Relaxed structures: Pnma CaSnO3(010) on I4/mmm Sr2ZnN2(001)

1 cell of CaSnO3(010) on 2 of Sr2ZnN2(001), with [100] along [1-10]; the film is strained by −1.4% and −4.4% in the plane and +2.5% along its normal. The learned potential PET-MAD placed the film on the substrate, for up to three pairs of terminations. DFT then relaxed up to 6 Å on each side of the interface, with the rest of the substrate held and the rest of the film rigid, and the same atoms of each slab alone.

The interface (10 Ca, 16 N, 30 O, 10 Sn, 16 Sr and 8 Zn atoms), relaxed in r2SCAN+rVV10:
90
Lattice="3.8412 3.8412 0 -3.8412 3.8412 0 0 0 57.6" pbc="T T F"
Sr -3.836 3.843 7.089
Sr 0.005 3.843 7.089
N -1.917 1.92 7.379
N -1.917 5.762 7.379
Zn -1.919 1.922 9.2
Zn 1.922 1.922 9.2
N 1.92 1.92 11.023
N 1.92 5.762 11.023
Sr -0.004 3.841 11.205
Sr 3.837 3.841 11.205
Sr -1.921 1.921 13.55
Sr 1.921 1.921 13.55
N 0 0 13.746
N 0 3.841 13.746
Zn 0 0 15.572
Zn 0 3.841 15.572
N 0 0 17.398
N 0 3.841 17.398
Sr -1.921 1.921 17.594
Sr 1.921 1.921 17.594
Sr 0 0 19.942
Sr 0 3.841 19.942
N -1.921 1.921 20.138
N 1.921 1.921 20.138
Zn -1.921 1.921 21.964
Zn 1.921 1.921 21.964
N -1.921 1.921 23.79
N 1.921 1.921 23.79
Sr 0 0 23.986
Sr 0 3.841 23.986
Sr -1.913 1.925 26.321
Sr 1.923 1.93 26.322
N 0 3.839 26.509
N 3.837 3.843 26.508
Zn -3.784 3.863 28.321
Zn 0.013 3.907 28.321
N -3.685 3.886 30.115
N 0.024 4.018 30.115
Sr -1.878 1.97 30.376
Sr 1.953 1.981 30.376
O -0.42 2.043 32.218
O 2.024 3.441 32.218
Sn 0.094 0.132 32.33
Sn 0.113 3.954 32.331
O -1.819 4.459 32.603
O 0.598 5.883 32.603
O -0.298 0.319 34.384
Ca -1.653 2.204 34.365
Ca 2.186 2.208 34.366
O 0.299 3.562 34.384
O -1.824 4.446 35.993
O 0.583 5.879 35.988
Sn -3.726 3.951 36.401
Sn 0.09 3.977 36.401
O -0.341 2.05 36.798
O 2.029 3.521 36.798
Ca 1.79 1.902 38.408
O -3.239 3.712 38.408
O -0.146 4.47 38.408
Ca 1.885 5.65 38.409
O -0.324 2.055 39.996
O 2.033 3.538 39.997
Sn 0.106 0.128 40.43
Sn 0.106 3.97 40.429
O -1.82 4.401 40.861
O 0.536 5.884 40.864
Ca -1.672 2.289 42.45
O 0.358 3.469 42.45
Ca -1.581 6.037 42.45
O 3.45 4.226 42.45
O -1.82 4.4 44.036
O 0.538 5.883 44.037
Sn 0.106 0.128 44.471
Sn 0.107 3.97 44.471
O -0.323 2.055 44.908
O 2.033 3.539 44.904
Ca 1.8 1.897 46.485
O -3.25 3.721 46.483
O -0.141 4.457 46.482
Ca 1.874 5.664 46.485
O -0.387 2.053 48.118
O 2.031 3.477 48.118
Sn -3.72 3.958 48.503
Sn 0.094 3.985 48.503
O -1.821 4.504 48.857
O 0.637 5.884 48.859
Ca -1.533 2.148 50.377
Ca 2.128 2.329 50.378
O 0.263 3.574 50.519
O 3.55 4.127 50.519

The strained slab of Pnma CaSnO3(010) alone (10 Ca, 30 O and 10 Sn atoms), relaxed in r2SCAN+rVV10:
50
Lattice="3.8412 3.8412 0 -3.8412 3.8412 0 0 0 32" pbc="T T F"
O -0.434 2.084 6.719
O 2.062 3.432 6.719
Sn 0.057 0.218 7.184
Sn 0.196 3.921 7.184
O -1.818 4.277 7.529
O 0.414 5.886 7.529
Ca -1.708 2.313 9.083
Ca -1.551 5.997 9.083
O 0.379 3.456 9.166
O 3.433 4.244 9.166
O -1.821 4.383 10.701
O 0.519 5.884 10.698
Sn 0.104 0.129 11.17
Sn 0.107 3.968 11.17
O -0.304 2.057 11.621
O 2.034 3.558 11.62
Ca 1.792 1.906 13.179
O -3.237 3.716 13.179
O -0.144 4.474 13.179
Ca 1.887 5.654 13.179
O -0.322 2.059 14.766
O 2.034 3.542 14.767
Sn 0.108 0.132 15.2
Sn 0.108 3.974 15.2
O -1.818 4.405 15.632
O 0.538 5.888 15.634
O -0.39 0.389 17.221
Ca -1.67 2.293 17.22
O 0.36 3.472 17.22
Ca -1.579 6.041 17.22
O -1.818 4.404 18.806
O 0.54 5.888 18.807
Sn 0.108 0.132 19.241
Sn 0.108 3.974 19.241
O -0.321 2.059 19.678
O 2.035 3.543 19.674
Ca 1.802 1.901 21.255
O -3.248 3.725 21.253
O -0.139 4.461 21.253
Ca 1.876 5.668 21.255
O -0.386 2.057 22.888
O 2.033 3.481 22.888
Sn -3.718 3.962 23.273
Sn 0.096 3.989 23.274
O -1.819 4.508 23.627
O 0.639 5.888 23.63
Ca -1.531 2.152 25.148
Ca 2.13 2.333 25.148
O -0.289 0.29 25.29
O 0.265 3.578 25.29

The interface (10 Ca, 16 N, 30 O, 10 Sn, 16 Sr and 8 Zn atoms), relaxed in r2SCAN+rVV10:
90
Lattice="3.8412 3.8412 0 -3.8412 3.8412 0 0 0 57.6" pbc="T T F"
Sr -3.836 3.843 6.769
Sr 0.005 3.843 6.769
N -1.917 1.92 7.059
N -1.917 5.762 7.059
Zn -1.919 1.922 8.879
Zn 1.922 1.922 8.879
N 1.92 1.92 10.703
N 1.92 5.762 10.703
Sr -0.004 3.841 10.885
Sr 3.837 3.841 10.885
Sr -1.921 1.921 13.229
Sr 1.921 1.921 13.229
N 0 0 13.425
N 0 3.841 13.425
Zn 0 0 15.251
Zn 0 3.841 15.251
N 0 0 17.078
N 0 3.841 17.078
Sr -1.921 1.921 17.274
Sr 1.921 1.921 17.274
Sr 0 0 19.621
Sr 0 3.841 19.621
N -1.921 1.921 19.817
N 1.921 1.921 19.817
Zn -1.921 1.921 21.643
Zn 1.921 1.921 21.643
N -1.921 1.921 23.47
N 1.921 1.921 23.47
Sr 0 0 23.666
Sr 0 3.841 23.666
Sr -1.902 1.916 26
Sr -1.907 5.763 26.001
N -3.825 3.84 26.2
N 0.016 3.84 26.2
Zn -3.77 3.812 28.018
Zn 0.03 3.852 28.02
N -3.729 3.799 29.836
N 0.058 3.852 29.838
Sr -1.814 1.891 29.953
Sr -1.854 5.772 29.951
O 1.563 1.99 32.252
Ca 0.23 3.86 32.31
Ca -3.712 3.96 32.309
O 2.103 5.292 32.252
O -1.412 3.73 33.882
O 0.004 6.153 33.88
Sn -1.896 5.642 34.275
Sn 1.917 5.671 34.275
O 0.016 1.359 34.662
O 1.476 3.741 34.663
O -2.157 2.311 36.288
Ca -0.13 3.501 36.276
O -1.412 5.407 36.288
Ca -0.222 7.433 36.277
O 0.021 1.384 37.864
O 1.505 3.742 37.863
Sn -1.905 5.657 38.297
Sn 1.936 5.657 38.297
O -1.476 3.73 38.732
O 0.009 6.088 38.729
O 1.438 2.072 40.318
Ca -3.592 3.883 40.317
Ca 0.157 3.976 40.317
O 2.188 5.156 40.317
O -1.474 3.729 41.904
O 0.01 6.087 41.904
Sn -1.905 5.657 42.338
Sn 1.936 5.657 42.339
O 0.021 1.385 42.771
O 1.507 3.743 42.775
O -2.158 2.316 44.359
Ca -0.126 3.496 44.359
O -1.409 5.399 44.359
Ca -0.222 7.43 44.359
O 0.021 1.384 45.947
O 1.505 3.742 45.946
Sn -1.908 5.655 46.375
Sn 1.935 5.654 46.375
O -1.481 3.728 46.833
O 0.008 6.084 46.828
O 1.425 2.084 48.38
O 2.202 5.147 48.381
Ca -3.573 3.849 48.453
Ca 0.127 3.991 48.454
O -1.586 3.73 50.015
O 0.009 5.974 50.011
Sn 1.887 1.902 50.367
Sn 2.021 5.609 50.368
O 0.049 1.262 50.827
O 1.382 3.771 50.833

The strained slab of Pnma CaSnO3(010) alone (10 Ca, 30 O and 10 Sn atoms), relaxed in r2SCAN+rVV10:
50
Lattice="3.8412 3.8412 0 -3.8412 3.8412 0 0 0 32" pbc="T T F"
O 1.558 1.972 6.711
O 2.121 5.249 6.711
Ca 0.147 0.177 6.861
Ca 0.327 3.838 6.86
O -1.348 3.73 8.367
O 0.038 6.185 8.368
Sn -1.86 5.646 8.722
Sn 1.954 5.673 8.721
O 0.049 1.331 9.111
O 1.48 3.742 9.11
O -2.121 2.302 10.744
Ca -0.107 3.506 10.74
O -1.391 5.412 10.745
Ca -0.186 7.426 10.741
O 0.049 1.384 12.323
O 1.534 3.742 12.322
Sn -1.877 5.657 12.756
Sn 1.964 5.657 12.755
O -1.448 3.73 13.19
O 0.038 6.088 13.187
O 1.466 2.072 14.776
Ca -3.564 3.883 14.776
Ca 0.186 3.976 14.776
O 2.216 5.155 14.776
O -1.446 3.729 16.363
O 0.038 6.087 16.362
Sn -1.877 5.656 16.797
Sn 1.964 5.657 16.797
O 0.05 1.385 17.23
O 1.536 3.742 17.234
O -2.129 2.316 18.818
Ca -0.098 3.496 18.818
O -1.381 5.399 18.818
Ca -0.193 7.43 18.818
O 0.049 1.384 20.406
O 1.534 3.742 20.405
Sn -1.88 5.654 20.833
Sn 1.964 5.654 20.834
O -1.452 3.728 21.291
O 0.036 6.083 21.286
O 1.454 2.084 22.838
O 2.23 5.146 22.839
Ca -3.545 3.849 22.911
Ca 0.155 3.991 22.913
O -1.558 3.73 24.473
O 0.037 5.974 24.47
Sn 2.049 5.609 24.826
Sn -1.926 5.743 24.826
O 0.077 1.261 25.286
O 1.41 3.77 25.292
